Relaxed surfaces of TaMg2B4 (R-3m)

Miller indices refer to the conventional cell with roughly a = 3.1 Å, c = 28.2 Å. A slab's termination, or an adsorbate's site, needn't be the most stable one. Unless it was free, the lattice is the bulk crystal's, which may come from another functional.

A (0001) slab (4 B, 2 Mg and 1 Ta atoms), relaxed in RPBE:
7
Lattice="3.0809 0 0 -1.5405 2.6682 0 0 0 21.9697" pbc="T T F"
Mg 0 0 7.407
B 1.54 0.889 9.28
B 0 1.779 9.28
Ta 0 0 10.985
B 1.54 0.889 12.689
B 0 1.779 12.689
Mg 0 0 14.563

A (0001) slab with Cl added as an adsorbate (16 B, 1 Cl, 8 Mg and 4 Ta atoms), relaxed in RPBE with the first 16 atoms held:
29
Lattice="6.1619 0 0 -3.0809 5.3363 0 0 0 21.9697" pbc="T T F"
Mg 0 0 6.157
Mg 3.081 0 6.157
Mg -1.54 2.668 6.157
Mg 1.54 2.668 6.157
B 1.54 0.889 8.03
B 4.621 0.889 8.03
B 0 1.779 8.03
B 3.081 1.779 8.03
B 0 3.558 8.03
B 3.081 3.558 8.03
B -1.54 4.447 8.03
B 1.54 4.447 8.03
Ta 0 0 9.735
Ta 3.081 0 9.735
Ta -1.54 2.668 9.735
Ta 1.54 2.668 9.735
B 3.081 1.781 11.423
B 3.081 3.558 11.411
B -1.543 4.446 11.423
B 1.543 4.446 11.423
B 1.531 0.895 11.452
B 4.631 0.895 11.452
B 0 1.779 11.473
B 0 3.546 11.452
Mg 3.081 0 13.25
Mg 1.59 2.697 13.307
Mg 4.572 2.697 13.307
Mg 3.081 5.279 13.307
Cl 0 1.779 15.067

A (0001) slab with Cl added as an adsorbate (16 B, 1 Cl, 8 Mg and 4 Ta atoms), relaxed in RPBE with the first 16 atoms held:
29
Lattice="6.1619 0 0 -3.0809 5.3363 0 0 0 21.9697" pbc="T T F"
Mg 0 0 6.157
Mg 3.081 0 6.157
Mg -1.54 2.668 6.157
Mg 1.54 2.668 6.157
B 1.54 0.889 8.03
B 4.621 0.889 8.03
B 0 1.779 8.03
B 3.081 1.779 8.03
B 0 3.558 8.03
B 3.081 3.558 8.03
B -1.54 4.447 8.03
B 1.54 4.447 8.03
Ta 0 0 9.735
Ta 3.081 0 9.735
Ta -1.54 2.668 9.735
Ta 1.54 2.668 9.735
B 1.541 0.883 11.429
B 4.62 0.889 11.422
B 0.002 1.78 11.422
B 3.08 1.785 11.429
B -0.005 3.561 11.429
B 1.545 4.443 11.429
B 3.083 3.559 11.475
B -1.542 4.446 11.475
Mg 3.1 0.011 13.297
Mg -0.031 0.054 13.276
Mg -1.51 2.615 13.276
Mg 1.522 2.657 13.297
Cl -2.311 4.002 15.132

A (0001) slab with Cl added as an adsorbate (16 B, 1 Cl, 8 Mg and 4 Ta atoms), relaxed in RPBE with the first 16 atoms held:
29
Lattice="6.1619 0 0 -3.0809 5.3363 0 0 0 21.9697" pbc="T T F"
Mg 0 0 6.157
Mg 3.081 0 6.157
Mg -1.54 2.668 6.157
Mg 1.54 2.668 6.157
B 1.54 0.889 8.03
B 4.621 0.889 8.03
B 0 1.779 8.03
B 3.081 1.779 8.03
B 0 3.558 8.03
B 3.081 3.558 8.03
B -1.54 4.447 8.03
B 1.54 4.447 8.03
Ta 0 0 9.735
Ta 3.081 0 9.735
Ta -1.54 2.668 9.735
Ta 1.54 2.668 9.735
B 3.081 1.779 11.387
B 0 3.558 11.387
B 1.549 0.894 11.456
B 4.613 0.894 11.456
B 0 1.789 11.456
B 3.081 3.548 11.456
B -1.532 4.442 11.456
B 1.532 4.442 11.456
Mg 0 0 13.111
Mg 3.081 0 13.327
Mg -1.54 2.668 13.327
Mg 1.54 2.668 13.327
Cl 0 0 15.39

A (0001) slab with OH added as an adsorbate (16 B, 1 H, 8 Mg, 1 O and 4 Ta atoms), relaxed in RPBE with the first 16 atoms held:
30
Lattice="6.1619 0 0 -3.0809 5.3363 0 0 0 21.9697" pbc="T T F"
Mg 0 0 6.157
Mg 3.081 0 6.157
Mg -1.54 2.668 6.157
Mg 1.54 2.668 6.157
B 1.54 0.889 8.03
B 4.621 0.889 8.03
B 0 1.779 8.03
B 3.081 1.779 8.03
B 0 3.558 8.03
B 3.081 3.558 8.03
B -1.54 4.447 8.03
B 1.54 4.447 8.03
Ta 0 0 9.735
Ta 3.081 0 9.735
Ta -1.54 2.668 9.735
Ta 1.54 2.668 9.735
B 1.537 0.891 11.433
B 4.624 0.891 11.433
B 0 1.779 11.425
B 3.081 1.789 11.442
B 0 3.554 11.432
B 3.081 3.558 11.431
B -1.55 4.442 11.442
B 1.55 4.442 11.442
Mg 0 0.023 13.344
Mg 3.081 0 13.256
Mg -1.521 2.657 13.344
Mg 1.52 2.657 13.344
O 3.081 3.558 14.403
H 3.081 3.558 15.374

A (0001) slab with OH added as an adsorbate (16 B, 1 H, 8 Mg, 1 O and 4 Ta atoms), relaxed in RPBE with the first 16 atoms held:
30
Lattice="6.1619 0 0 -3.0809 5.3363 0 0 0 21.9697" pbc="T T F"
Mg 0 0 6.157
Mg 3.081 0 6.157
Mg -1.54 2.668 6.157
Mg 1.54 2.668 6.157
B 1.54 0.889 8.03
B 4.621 0.889 8.03
B 0 1.779 8.03
B 3.081 1.779 8.03
B 0 3.558 8.03
B 3.081 3.558 8.03
B -1.54 4.447 8.03
B 1.54 4.447 8.03
Ta 0 0 9.735
Ta 3.081 0 9.735
Ta -1.54 2.668 9.735
Ta 1.54 2.668 9.735
B 1.54 0.889 11.426
B 4.621 0.887 11.448
B -0.005 1.775 11.434
B 3.086 1.775 11.434
B 0.005 3.561 11.434
B 3.075 3.561 11.434
B -1.54 4.447 11.426
B 1.541 4.449 11.448
Mg 0.062 0 13.311
Mg 3.019 0 13.311
Mg 1.54 2.673 13.313
Mg 4.621 2.663 13.313
O 4.621 0 14.494
H 4.621 0 15.462
